Relaxed surfaces of Ge (P2/m)

Miller indices refer to the conventional cell with roughly a = 8.0 Å, b = 4.0 Å, c = 38.8 Å, beta = 92.9°. A slab's termination, or an adsorbate's site, needn't be the most stable one. Unless it was free, the lattice is the bulk crystal's, which may come from another functional.

A (011) slab (Ge162), relaxed in r2SCAN+rVV10:
162
Lattice="7.972 0 0 -1.9936 38.9882 0 0 0 25.4173" pbc="T T F"
Ge 0.002 21.936 6.563
Ge 3.986 21.936 6.563
Ge 3.986 3.408 7.107
Ge 0 3.593 7.125
Ge -0.015 27.6 7.078
Ge 4 27.6 7.078
Ge 3.984 9.716 7.505
Ge 1.994 23.031 7.461
Ge 5.98 23.029 7.458
Ge -0.002 9.653 7.556
Ge 1.991 13.308 7.848
Ge 5.979 13.308 7.848
Ge 1.946 2.322 7.941
Ge 6.026 2.322 7.943
Ge 5.979 35.275 7.895
Ge 1.992 28.717 7.955
Ge 5.978 28.752 7.983
Ge 1.993 35.358 8.026
Ge 2.021 8.388 8.177
Ge 5.947 8.388 8.177
Ge 1.992 19.017 8.491
Ge 5.978 19.014 8.486
Ge -0.002 20.46 8.6
Ge 3.986 20.46 8.6
Ge 0.001 34.014 8.599
Ge 3.985 34.014 8.599
Ge -0.001 14.442 8.767
Ge 3.985 14.441 8.767
Ge 1.252 0.321 9.049
Ge 6.72 0.321 9.048
Ge 1.993 24.795 9.109
Ge 5.979 24.791 9.107
Ge 3.985 4.81 9.201
Ge -0.001 4.947 9.218
Ge -0.003 26.226 9.203
Ge 3.988 26.226 9.203
Ge 2.028 6.297 9.418
Ge 5.941 6.296 9.418
Ge 1.993 30.47 9.624
Ge 5.979 30.508 9.658
Ge 0.018 31.889 9.798
Ge 3.967 31.889 9.798
Ge 0.001 10.555 9.891
Ge 3.986 10.571 9.875
Ge 1.989 12.046 10.031
Ge 5.985 12.045 10.031
Ge 5.98 35.995 10.326
Ge 1.993 36.238 10.388
Ge -0.001 16.182 10.475
Ge 3.986 16.183 10.473
Ge 1.992 17.609 10.492
Ge 5.979 17.611 10.491
Ge -0.085 37.549 10.665
Ge 4.071 37.548 10.665
Ge 0 21.688 10.806
Ge 3.985 21.689 10.805
Ge 1.992 23.123 10.927
Ge 5.979 23.121 10.927
Ge 1.859 1.949 10.953
Ge 6.111 1.947 10.954
Ge 3.986 3.222 11.095
Ge -0.001 3.502 11.187
Ge -0.003 27.422 11.349
Ge 3.99 27.422 11.349
Ge 1.993 28.838 11.511
Ge 5.979 28.851 11.521
Ge 2.017 7.544 11.568
Ge 5.953 7.544 11.567
Ge 0 8.939 11.743
Ge 3.985 8.985 11.74
Ge 0.052 33.061 11.978
Ge 3.934 33.062 11.977
Ge 5.979 34.356 12.11
Ge 1.992 13.176 12.216
Ge 5.979 13.176 12.216
Ge 1.993 34.563 12.179
Ge -0.001 14.604 12.357
Ge 3.986 14.602 12.356
Ge 1.29 0.001 12.708
Ge 6.682 -0.001 12.709
Ge 1.993 18.791 12.677
Ge 5.979 18.791 12.676
Ge 0 20.198 12.741
Ge 3.986 20.198 12.74
Ge 1.993 24.386 13.062
Ge 5.979 24.384 13.06
Ge 3.986 4.425 13.238
Ge -0.001 25.813 13.201
Ge 3.986 25.812 13.201
Ge -0.001 4.632 13.307
Ge 2.045 5.927 13.44
Ge 5.927 5.927 13.44
Ge 1.993 30.003 13.678
Ge 5.979 30.049 13.675
Ge 3.961 31.444 13.85
Ge -0.001 10.137 13.897
Ge 3.985 10.15 13.906
Ge 0.025 31.444 13.85
Ge 1.989 11.566 14.068
Ge 5.981 11.566 14.069
Ge 5.98 35.486 14.231
Ge 1.993 35.766 14.322
Ge 0 15.867 14.491
Ge 3.986 15.865 14.49
Ge -0.133 37.041 14.464
Ge 4.119 37.039 14.464
Ge 1.993 17.3 14.612
Ge 5.979 17.3 14.612
Ge 1.907 1.44 14.753
Ge 6.063 1.44 14.752
Ge 0 21.378 14.926
Ge 3.986 21.379 14.925
Ge 1.993 22.806 14.944
Ge 5.979 22.806 14.943
Ge 3.986 2.75 15.029
Ge -0.001 2.993 15.091
Ge -0.007 26.943 15.386
Ge 3.99 26.942 15.386
Ge 1.992 28.417 15.543
Ge 5.977 28.433 15.526
Ge 2.011 7.099 15.619
Ge 5.96 7.099 15.619
Ge 0 8.48 15.76
Ge 3.985 8.519 15.794
Ge 0.037 32.692 15.999
Ge 3.95 32.692 15.999
Ge 1.99 12.763 16.215
Ge 5.981 12.762 16.215
Ge 5.98 34.041 16.199
Ge 1.994 34.178 16.216
Ge -0.001 14.198 16.31
Ge 3.986 14.193 16.308
Ge -0.742 38.667 16.369
Ge 4.726 38.667 16.368
Ge 1.994 24.547 16.65
Ge 5.979 24.546 16.65
Ge 1.993 4.974 16.819
Ge 5.977 4.974 16.818
Ge 1.993 18.528 16.817
Ge 5.981 18.528 16.817
Ge 0.001 19.974 16.932
Ge 3.987 19.971 16.927
Ge 0.031 30.6 17.241
Ge 3.958 30.6 17.241
Ge 3.985 3.63 17.391
Ge 0 10.236 17.434
Ge -0.001 3.713 17.522
Ge 3.986 10.271 17.462
Ge -0.048 36.666 17.475
Ge 4.033 36.667 17.476
Ge -0.001 25.68 17.569
Ge 3.988 25.68 17.57
Ge 1.994 29.272 17.912
Ge 5.98 29.335 17.861
Ge -0.001 15.959 17.96
Ge 3.985 15.958 17.956
Ge 1.979 11.388 18.34
Ge 5.994 11.388 18.34
Ge 5.979 35.395 18.292
Ge 1.993 35.581 18.31
Ge 1.993 17.052 18.855
Ge 5.977 17.052 18.855

A (100) slab (Ge108), relaxed in r2SCAN+rVV10:
108
Lattice="3.9705 0 0 0 38.8367 0 0 0 29.5221" pbc="T T F"
Ge 1.985 36.099 6.982
Ge 0 28.247 7.072
Ge 1.985 24.6 7.231
Ge 0 16.916 7.541
Ge 1.985 13.195 7.699
Ge 1.985 29.492 7.814
Ge 0 34.89 7.782
Ge 0 5.526 8.013
Ge 0 23.415 8.082
Ge 1.985 18.166 8.289
Ge 1.985 1.303 8.478
Ge 0 12.012 8.546
Ge 1.985 6.773 8.735
Ge 1.985 31.474 9.235
Ge 0 32.888 9.165
Ge 1.985 37.24 9.213
Ge 0 27.265 9.404
Ge 1.985 25.781 9.466
Ge 1.985 20.139 9.71
Ge 0 21.564 9.659
Ge 0 38.815 9.716
Ge 1.985 14.412 9.912
Ge 0 15.895 9.851
Ge 0 10.154 10.116
Ge 1.985 8.732 10.176
Ge 0 4.436 10.3
Ge 1.985 2.983 10.353
Ge 0 34.384 11.154
Ge 1.985 35.796 11.193
Ge 1.985 30.163 11.342
Ge 0 28.727 11.379
Ge 0 23.061 11.635
Ge 1.985 24.498 11.559
Ge 0 17.35 11.829
Ge 1.985 18.791 11.795
Ge 1.985 13.118 11.998
Ge 0 11.682 12.073
Ge 0 0.14 12.252
Ge 0 5.917 12.276
Ge 1.985 7.362 12.252
Ge 1.985 1.785 12.481
Ge 1.985 37.411 13.011
Ge 0 33.075 13.239
Ge 1.985 31.66 13.296
Ge 1.985 25.984 13.511
Ge 0 27.411 13.451
Ge 1.985 20.296 13.74
Ge 0 21.721 13.694
Ge 0 16.023 13.892
Ge 1.985 14.597 13.954
Ge 0 10.334 14.129
Ge 1.985 8.909 14.169
Ge 0 4.621 14.376
Ge 1.985 3.194 14.464
Ge 0 34.625 15.146
Ge 1.985 36.052 15.058
Ge 0 28.912 15.393
Ge 1.985 30.337 15.353
Ge 0 23.223 15.63
Ge 1.985 24.649 15.568
Ge 0 17.525 15.828
Ge 1.985 18.95 15.782
Ge 1.985 13.262 16.011
Ge 0 11.835 16.071
Ge 1.985 7.586 16.227
Ge 0 6.171 16.283
Ge 1.985 1.835 16.511
Ge 1.985 37.461 17.041
Ge 0 33.329 17.246
Ge 0 0.27 17.27
Ge 1.985 31.884 17.27
Ge 0 27.564 17.449
Ge 1.985 26.128 17.524
Ge 1.985 20.455 17.727
Ge 0 21.896 17.693
Ge 0 16.185 17.887
Ge 1.985 14.748 17.963
Ge 0 10.519 18.143
Ge 1.985 9.083 18.18
Ge 1.985 3.45 18.329
Ge 0 4.862 18.368
Ge 0 34.81 19.222
Ge 1.985 36.263 19.169
Ge 1.985 30.514 19.346
Ge 0 29.092 19.406
Ge 1.985 24.834 19.61
Ge 0 23.351 19.671
Ge 0 0.431 19.806
Ge 1.985 19.107 19.812
Ge 0 17.682 19.863
Ge 0 11.981 20.118
Ge 1.985 13.465 20.056
Ge 1.985 2.005 20.309
Ge 1.985 7.772 20.288
Ge 0 6.358 20.357
Ge 1.985 32.473 20.787
Ge 0 27.234 20.976
Ge 1.985 37.943 21.044
Ge 1.985 21.08 21.233
Ge 0 15.831 21.44
Ge 0 33.72 21.509
Ge 0 4.356 21.74
Ge 1.985 9.754 21.708
Ge 1.985 26.051 21.823
Ge 0 22.33 21.981
Ge 1.985 14.646 22.291
Ge 0 10.999 22.45
Ge 1.985 3.147 22.54

A (213) slab (Ge216), relaxed in r2SCAN+rVV10 with the first 80 atoms held:
216
Lattice="11.2522 0 0 -4.2584 40.0157 0 0 0 24.6848" pbc="T T F"
Ge 1.378 10.239 10.412
Ge 7.005 10.18 10.397
Ge 6.526 1.159 10.506
Ge -1.444 21.904 10.473
Ge 4.18 21.908 10.471
Ge 6.961 33.608 10.518
Ge 1.379 33.597 10.56
Ge -0.022 5.654 10.699
Ge 5.604 5.825 10.743
Ge 2.78 17.431 10.787
Ge 8.405 17.441 10.789
Ge -0.051 29.134 10.848
Ge 5.59 29.13 10.862
Ge 4.199 12.959 11.11
Ge 9.811 12.963 11.096
Ge 1.368 24.662 11.171
Ge 6.995 24.652 11.169
Ge -1.456 36.267 11.216
Ge 4.17 36.438 11.259
Ge 2.768 8.496 11.398
Ge 8.439 8.484 11.44
Ge 1.881 0.917 11.453
Ge -0.032 20.185 11.487
Ge 5.592 20.189 11.486
Ge 2.769 31.854 11.546
Ge -2.857 31.912 11.561
Ge 9.829 3.896 11.704
Ge 4.202 4.135 11.764
Ge 1.379 15.705 11.8
Ge 7.004 15.719 11.803
Ge -1.45 27.409 11.864
Ge 4.186 27.406 11.874
Ge 1.279 39.146 11.866
Ge 7.062 39.106 12.017
Ge 5.604 11.221 12.113
Ge -0.023 11.262 12.123
Ge 2.778 22.939 12.184
Ge 8.408 22.936 12.186
Ge 5.552 34.642 12.223
Ge -0.013 34.627 12.282
Ge 1.359 6.773 12.403
Ge 7.046 6.758 12.462
Ge -1.433 18.461 12.501
Ge 4.19 18.464 12.498
Ge 1.368 30.138 12.562
Ge 6.994 30.179 12.572
Ge 5.536 2.294 12.668
Ge 0.066 2.254 12.819
Ge 2.796 13.991 12.821
Ge 8.411 13.994 12.811
Ge -0.033 25.695 12.885
Ge 5.593 25.681 12.882
Ge -2.856 37.265 12.921
Ge 2.769 37.504 12.981
Ge 4.203 9.488 13.124
Ge 9.829 9.546 13.138
Ge 3.723 0.467 13.232
Ge 1.378 21.215 13.198
Ge 7.006 21.211 13.199
Ge 4.159 32.916 13.244
Ge -1.423 32.904 13.287
Ge 8.428 4.962 13.426
Ge 2.801 5.133 13.469
Ge -0.022 16.738 13.514
Ge 5.603 16.748 13.515
Ge -2.853 28.442 13.575
Ge 2.787 28.437 13.589
Ge 1.397 12.266 13.836
Ge 7.008 12.27 13.823
Ge -1.434 23.969 13.898
Ge 4.193 23.959 13.896
Ge 6.994 35.575 13.942
Ge 1.368 35.746 13.985
Ge -0.034 7.803 14.124
Ge 10.331 0.225 14.179
Ge 5.637 7.792 14.167
Ge 2.79 19.496 14.212
Ge 8.418 19.492 14.214
Ge -0.033 31.162 14.273
Ge 5.593 31.22 14.288
Ge 2.32 16.012 7.168
Ge 7.945 15.998 7.176
Ge -0.484 27.668 7.245
Ge 5.145 27.675 7.243
Ge 3.734 10.435 7.365
Ge 9.424 10.432 7.359
Ge 1.086 22.145 7.394
Ge 6.708 22.146 7.39
Ge -1.712 33.801 7.422
Ge 3.928 33.813 7.448
Ge -3.038 39.307 7.548
Ge 2.524 39.311 7.515
Ge 8.611 6.16 7.717
Ge 2.148 8.417 7.708
Ge -0.475 20.109 7.731
Ge 5.151 20.104 7.732
Ge 2.952 5.998 7.771
Ge 7.77 8.488 7.751
Ge -3.26 31.76 7.787
Ge 2.358 31.781 7.799
Ge 10.371 3.251 7.997
Ge 0.349 17.769 7.963
Ge 5.976 17.764 7.964
Ge -2.447 29.425 8.044
Ge 3.167 29.432 8.026
Ge 4.716 3.49 8.304
Ge 10.821 0.943 8.429
Ge 5.086 1.006 8.425
Ge 5.554 9.181 8.609
Ge 1.736 14.08 8.595
Ge 7.372 14.058 8.603
Ge -0.061 9.135 8.677
Ge 2.882 20.829 8.667
Ge 8.508 20.834 8.664
Ge -1.056 25.724 8.663
Ge 4.57 25.732 8.664
Ge 0.092 32.533 8.735
Ge 5.716 32.49 8.717
Ge -3.821 37.368 8.845
Ge 1.132 4.57 8.875
Ge 6.832 4.762 8.936
Ge 1.83 37.337 8.853
Ge -1.526 16.445 8.991
Ge 4.103 16.436 8.992
Ge 1.289 28.12 9.063
Ge 6.919 28.116 9.071
Ge 4.377 39.953 9.084
Ge 2.841 11.897 9.273
Ge 8.472 11.86 9.273
Ge 0.064 23.537 9.339
Ge 5.687 23.539 9.335
Ge -1.308 39.894 9.268
Ge -2.751 35.167 9.366
Ge 2.934 35.177 9.43
Ge 4.13 7.428 9.629
Ge 9.783 7.36 9.683
Ge 8.514 3.13 9.777
Ge 1.434 19.174 9.779
Ge 7.058 19.18 9.777
Ge -1.383 30.902 9.848
Ge 4.244 30.861 9.833
Ge 2.804 3.164 10.017
Ge -0.112 14.709 10.065
Ge 5.525 14.704 10.07
Ge 2.719 26.387 10.135
Ge 8.344 26.375 10.132
Ge -0.086 37.945 10.168
Ge 5.597 38.128 10.263
Ge 7.001 3.272 14.422
Ge 1.432 3.455 14.517
Ge -1.373 15.013 14.55
Ge 4.254 15.025 14.553
Ge 1.457 26.691 14.62
Ge 7.073 26.696 14.615
Ge -1.459 38.236 14.668
Ge 2.729 10.498 14.837
Ge 8.353 10.539 14.852
Ge -0.088 22.226 14.906
Ge 5.54 22.22 14.908
Ge 4.084 38.27 14.907
Ge 2.815 34.04 15.002
Ge -2.784 33.972 15.056
Ge 4.097 6.233 15.319
Ge 9.664 6.223 15.254
Ge 1.282 17.863 15.346
Ge 6.911 17.861 15.35
Ge 2.653 1.506 15.417
Ge -1.496 29.503 15.412
Ge 4.126 29.54 15.412
Ge 8.221 1.447 15.601
Ge 0.057 13.28 15.621
Ge 5.679 13.285 15.614
Ge 2.872 24.955 15.694
Ge 8.495 24.964 15.693
Ge 5.765 36.638 15.749
Ge 5.167 4.032 15.84
Ge 10.768 4.063 15.832
Ge 0.214 36.83 15.81
Ge 1.253 8.867 15.95
Ge 6.882 8.91 15.968
Ge 2.402 15.676 16.022
Ge 8.028 15.668 16.021
Ge -1.537 20.571 16.018
Ge 4.09 20.566 16.021
Ge 1.407 32.265 16.007
Ge -0.391 27.32 16.089
Ge 5.225 27.342 16.082
Ge 7.044 32.219 16.076
Ge 0.519 0.378 16.259
Ge 6.035 0.441 16.256
Ge -3.37 37.91 16.381
Ge 3.793 11.975 16.64
Ge 9.431 11.968 16.659
Ge 0.997 23.631 16.722
Ge 6.622 23.637 16.721
Ge 2.227 38.149 16.688
Ge -1.012 9.62 16.885
Ge 4.606 9.64 16.897
Ge 4.828 32.913 16.934
Ge -1.606 35.402 16.913
Ge 1.821 21.291 16.954
Ge 7.447 21.296 16.953
Ge -0.803 32.983 16.977
Ge 3.987 35.24 16.968
Ge 4.383 2.093 17.137
Ge 10.074 2.089 17.17
Ge 8.67 7.587 17.237
Ge 3.058 7.599 17.263
Ge 0.26 19.255 17.291
Ge 5.89 19.254 17.295
Ge -2.388 30.965 17.32
Ge 3.174 30.968 17.326
Ge 1.83 13.732 17.44
Ge 7.453 13.725 17.442
Ge -0.974 25.388 17.517
Ge 4.653 25.402 17.509

A (10-3) slab (Ge108), relaxed in r2SCAN+rVV10 with the first 42 atoms held:
108
Lattice="3.9705 0 0 0 44.5523 0 0 0 27.796" pbc="T T F"
Ge 0 34.834 11.216
Ge 0 6.91 11.46
Ge 1.985 31.321 11.484
Ge 1.985 43.41 11.487
Ge 1.985 3.455 11.76
Ge 0 27.872 11.86
Ge 1.985 36.102 11.933
Ge 0 0.066 12.17
Ge 1.985 24.406 12.182
Ge 0 32.565 12.174
Ge 1.985 41.123 12.357
Ge 0 20.955 12.53
Ge 1.985 29.118 12.564
Ge 1.985 17.498 12.863
Ge 0 25.645 12.879
Ge 0 14.047 13.207
Ge 1.985 22.194 13.23
Ge 1.985 10.59 13.539
Ge 0 18.737 13.562
Ge 0 7.139 13.89
Ge 1.985 15.286 13.906
Ge 1.985 3.666 14.205
Ge 0 11.829 14.239
Ge 1.985 36.214 14.412
Ge 0 0.219 14.595
Ge 1.985 8.379 14.587
Ge 0 32.719 14.599
Ge 1.985 41.234 14.836
Ge 0 4.912 14.908
Ge 1.985 29.329 15.009
Ge 1.985 1.463 15.285
Ge 0 25.874 15.309
Ge 1.985 33.927 15.281
Ge 0 42.503 15.553
Ge 1.985 22.438 15.665
Ge 0 30.562 15.719
Ge 0 37.347 15.723
Ge 0 18.985 15.994
Ge 1.985 27.104 16.005
Ge 1.985 39.054 16.02
Ge 1.985 15.538 16.338
Ge 0 23.674 16.367
Ge 0 11.551 6.583
Ge 0 14.607 7.148
Ge 1.985 40.635 7.298
Ge 1.985 0.509 7.492
Ge 1.985 7.822 7.686
Ge 1.985 12.857 7.694
Ge 1.985 33.445 7.687
Ge 0 9.226 7.874
Ge 0 4.026 8.006
Ge 1.985 38.275 8.239
Ge 1.985 5.415 8.313
Ge 0 36.89 8.275
Ge 0 30.001 8.368
Ge 0 1.61 8.572
Ge 0 22.908 8.62
Ge 0 34.484 8.765
Ge 0 41.361 8.935
Ge 1.985 31.29 8.966
Ge 1.985 43.066 9.063
Ge 1.985 26.335 9.239
Ge 0 27.735 9.359
Ge 0 15.795 9.485
Ge 1.985 23.947 9.724
Ge 1.985 19.406 9.818
Ge 0 20.802 10.018
Ge 1.985 12.572 10.113
Ge 1.985 17.025 10.323
Ge 0 9.12 10.409
Ge 1.985 5.681 10.797
Ge 0 13.761 10.838
Ge 1.985 38.308 10.756
Ge 0 2.247 11.005
Ge 1.985 10.366 11.101
Ge 0 40.062 11.12
Ge 0 12.05 16.672
Ge 1.985 20.23 16.706
Ge 1.985 8.641 16.959
Ge 0 16.761 17.074
Ge 0 5.36 17.445
Ge 1.985 13.308 17.363
Ge 0 9.844 17.67
Ge 1.985 34.321 17.712
Ge 1.985 1.573 17.807
Ge 0 36.02 17.869
Ge 0 2.976 17.987
Ge 0 42.918 17.999
Ge 0 31.235 18.167
Ge 1.985 6.59 18.291
Ge 1.985 27.378 18.485
Ge 1.985 39.137 18.539
Ge 0 40.527 18.547
Ge 0 28.82 18.582
Ge 0 24.162 18.82
Ge 1.985 43.951 19.106
Ge 1.985 20.307 19.223
Ge 0 21.754 19.277
Ge 1.985 32.316 19.251
Ge 0 17.085 19.532
Ge 1.985 36.771 19.497
Ge 1.985 13.19 19.899
Ge 0 14.642 19.94
Ge 1.985 25.25 19.894
Ge 0 9.537 20.088
Ge 1.985 7.787 20.625
Ge 1.985 18.178 20.625
Ge 1.985 10.87 21.165

A (10-2) slab (Ge108), relaxed in r2SCAN+rVV10:
108
Lattice="3.9705 0 0 0 41.218 0 0 0 28.5719" pbc="T T F"
Ge 0 19.404 6.633
Ge 1.985 33.227 7.336
Ge 1.985 8.763 7.43
Ge 1.985 3.769 7.475
Ge 0 31.85 7.728
Ge 0 7.367 7.769
Ge 1.985 20.29 7.796
Ge 1.985 40.868 7.966
Ge 0 5.011 8.345
Ge 0 17.55 8.332
Ge 1.985 16.143 8.429
Ge 0 24.687 8.408
Ge 1.985 28.171 8.444
Ge 0 12.724 8.526
Ge 0 29.547 8.491
Ge 1.985 25.902 9.244
Ge 0 37.3 9.153
Ge 1.985 38.661 9.212
Ge 1.985 2.184 9.388
Ge 1.985 13.933 9.437
Ge 0 0.504 9.537
Ge 1.985 9.52 9.795
Ge 1.985 21.582 9.831
Ge 1.985 33.817 9.794
Ge 0 10.925 10.23
Ge 0 22.962 10.185
Ge 0 35.163 10.332
Ge 0 6.176 10.615
Ge 0 18.147 10.782
Ge 0 30.451 10.84
Ge 1.985 7.511 11.194
Ge 1.985 19.531 11.219
Ge 1.985 31.825 11.239
Ge 1.985 27.046 11.544
Ge 1.985 2.867 11.739
Ge 1.985 39.072 11.67
Ge 1.985 14.817 11.77
Ge 0 40.784 11.899
Ge 0 4.22 12.112
Ge 0 28.363 12.15
Ge 0 16.168 12.226
Ge 0 23.639 12.542
Ge 0 11.488 12.626
Ge 0 35.745 12.727
Ge 1.985 0.791 13.032
Ge 1.985 25.006 13.012
Ge 1.985 12.805 13.195
Ge 1.985 37.116 13.156
Ge 1.985 8.141 13.568
Ge 1.985 20.26 13.571
Ge 1.985 32.383 13.611
Ge 0 9.492 14.05
Ge 0 21.644 13.994
Ge 0 33.708 14.098
Ge 0 4.812 14.474
Ge 0 29.028 14.522
Ge 0 16.876 14.578
Ge 1.985 6.136 14.961
Ge 1.985 18.26 15
Ge 1.985 30.379 15.004
Ge 1.985 1.403 15.416
Ge 1.985 25.714 15.377
Ge 1.985 37.729 15.54
Ge 1.985 13.514 15.56
Ge 0 2.774 15.845
Ge 0 27.032 15.945
Ge 0 14.881 16.03
Ge 0 22.352 16.346
Ge 0 10.157 16.422
Ge 0 34.3 16.46
Ge 0 38.954 16.673
Ge 1.985 23.703 16.802
Ge 1.985 35.653 16.833
Ge 1.985 40.666 16.901
Ge 1.985 11.474 17.028
Ge 1.985 6.695 17.333
Ge 1.985 18.989 17.353
Ge 1.985 31.009 17.378
Ge 0 8.069 17.732
Ge 0 20.373 17.79
Ge 0 32.344 17.957
Ge 0 3.357 18.24
Ge 0 27.595 18.341
Ge 0 15.558 18.386
Ge 1.985 16.938 18.741
Ge 1.985 4.702 18.778
Ge 1.985 29 18.777
Ge 0 38.016 19.035
Ge 1.985 24.587 19.134
Ge 1.985 36.336 19.183
Ge 1.985 12.618 19.328
Ge 0 1.22 19.419
Ge 1.985 41.077 19.359
Ge 0 25.796 20.045
Ge 0 8.973 20.081
Ge 1.985 10.349 20.128
Ge 1.985 22.377 20.143
Ge 0 13.833 20.164
Ge 0 20.97 20.24
Ge 0 33.509 20.227
Ge 1.985 38.87 20.606
Ge 0 6.67 20.844
Ge 1.985 18.23 20.776
Ge 0 31.153 20.803
Ge 1.985 29.757 21.142
Ge 1.985 34.751 21.097
Ge 1.985 5.293 21.236
Ge 0 19.116 21.939
